Relaxed surfaces of LaNa (P-3m1)

Miller indices refer to the conventional cell with roughly a = 3.8 Å, c = 37.1 Å. A slab's termination, or an adsorbate's site, needn't be the most stable one. Unless it was free, the lattice is the bulk crystal's, which may come from another functional.

A (0001) slab (6 La and 6 Na atoms), relaxed in r2SCAN with the first 8 atoms held:
12
Lattice="3.7257 0 0 -1.8628 3.2265 0 0 0 49.8286" pbc="T T F"
Na 0 2.151 13.988
Na 0 0 17.065
Na 1.863 1.076 20.228
La 0 2.151 23.543
La 0 0 26.508
La 1.863 1.076 29.583
La 0 2.151 32.654
La 0 0 35.729
Na 0 0 7.919
Na 1.863 1.076 10.942
La 1.863 1.076 38.767
Na 0 2.151 41.921

A (10-14) slab (24 La and 24 Na atoms), relaxed in r2SCAN:
48
Lattice="3.7257 0 0 0 39.5183 0 0 0 24.9238" pbc="T T F"
Na 1.863 23.229 7.734
Na 0 26.65 7.745
Na 0 19.895 7.817
La 1.863 30.185 7.847
Na 1.863 16.566 7.923
La 1.863 36.481 7.9
Na 0 13.22 8.044
La 0 33.182 7.96
La 0 0.016 8.142
La 1.863 3.281 8.109
Na 1.863 9.825 8.121
La 0 6.267 8.295
Na 1.863 25.46 10.707
La 0 29.011 10.703
La 0 35.338 10.74
Na 0 22.097 10.763
Na 1.863 18.791 10.861
La 1.863 32.128 10.9
La 0 2.208 10.971
Na 0 15.465 10.972
La 1.863 38.506 11.019
Na 0 8.792 11.132
Na 1.863 12.151 11.078
La 1.863 5.283 11.158
Na 1.863 21.045 13.846
Na 0 24.404 13.792
La 1.863 27.913 13.766
La 1.863 34.208 13.905
La 1.863 1.068 14.024
Na 0 17.731 13.951
La 0 30.988 13.952
Na 1.863 14.404 14.062
La 0 4.185 14.221
Na 1.863 7.736 14.217
Na 0 11.099 14.161
La 0 37.376 14.183
La 0 26.929 16.628
Na 1.863 23.371 16.803
La 1.863 29.915 16.814
La 0 33.18 16.781
Na 0 19.976 16.88
La 0 0.014 16.963
Na 1.863 16.63 17
La 1.863 36.233 17.024
La 1.863 3.011 17.076
Na 0 13.301 17.107
Na 0 6.546 17.179
Na 1.863 9.967 17.19

A (10-10) slab (24 La and 24 Na atoms), relaxed in r2SCAN:
48
Lattice="3.7257 0 0 0 37.3514 0 0 0 32.8481" pbc="T T F"
Na 1.863 10.859 8.27
La 0 7.606 9.473
Na 1.863 14.036 10.174
La 1.863 4.725 10.303
Na 0 20.212 11.006
La 0 1.645 11.335
Na 0 10.902 11.394
Na 1.863 17.115 12.124
La 1.863 36.017 12.071
La 1.863 7.598 12.525
Na 0 23.34 12.957
La 0 32.899 13.139
La 0 4.616 13.349
Na 0 14.053 13.41
La 1.863 29.992 14
Na 1.863 20.228 14.166
La 1.863 1.58 14.382
Na 1.863 10.904 14.659
Na 0 26.56 14.952
La 0 35.812 15.122
Na 0 17.131 15.414
La 0 7.555 15.76
Na 1.863 23.336 16.176
La 1.863 32.806 16.251
La 1.863 4.545 16.597
Na 1.863 14.016 16.673
La 0 29.796 17.088
Na 0 20.22 17.434
La 0 1.539 17.726
Na 0 10.791 17.896
Na 1.863 26.447 18.189
La 1.863 35.771 18.466
Na 1.863 17.123 18.682
La 1.863 7.36 18.848
Na 0 23.299 19.438
La 0 32.736 19.499
La 0 4.453 19.71
Na 0 14.012 19.891
La 1.863 29.753 20.323
Na 1.863 20.236 20.724
La 1.863 1.335 20.778
Na 0 26.449 21.454
La 0 35.707 21.513
Na 0 17.14 21.842
La 1.863 32.626 22.545
Na 1.863 23.315 22.674
La 0 29.745 23.375
Na 1.863 26.492 24.578

A (10-12) slab (24 La and 24 Na atoms), relaxed in r2SCAN:
48
Lattice="3.7257 0 0 0 37.9047 0 0 0 28.8889" pbc="T T F"
Na 1.863 10.351 8.005
La 0 6.931 8.665
La 1.863 3.955 9.045
Na 0 23.098 9.027
Na 1.863 19.837 9.453
La 0 0.742 9.632
Na 0 16.546 9.898
La 1.863 35.577 9.925
Na 1.863 13.254 10.409
La 0 32.349 10.569
La 1.863 29.346 10.992
Na 0 9.899 11.086
Na 0 25.843 11.462
La 1.863 6.439 11.683
La 0 3.368 12.053
Na 1.863 22.46 12.107
La 1.863 0.207 12.641
Na 0 19.187 12.609
La 0 34.925 12.925
Na 1.863 15.954 13.067
Na 0 12.715 13.615
La 1.863 31.795 13.642
La 0 28.698 14.019
Na 1.863 9.4 14.279
Na 1.863 25.209 14.61
La 0 5.911 14.869
La 1.863 2.814 15.247
Na 0 21.894 15.274
Na 1.863 18.655 15.822
La 0 37.589 15.964
La 1.863 34.402 16.248
Na 0 15.422 16.28
Na 1.863 12.149 16.782
La 0 31.241 16.836
La 1.863 28.17 17.206
Na 0 8.766 17.427
Na 0 24.71 17.803
La 1.863 5.263 17.897
La 0 2.26 18.32
Na 1.863 21.355 18.48
Na 0 18.063 18.991
La 1.863 36.937 18.964
La 0 33.867 19.257
Na 1.863 14.771 19.436
La 1.863 30.654 19.844
Na 0 11.511 19.862
La 0 27.678 20.224
Na 1.863 24.257 20.884
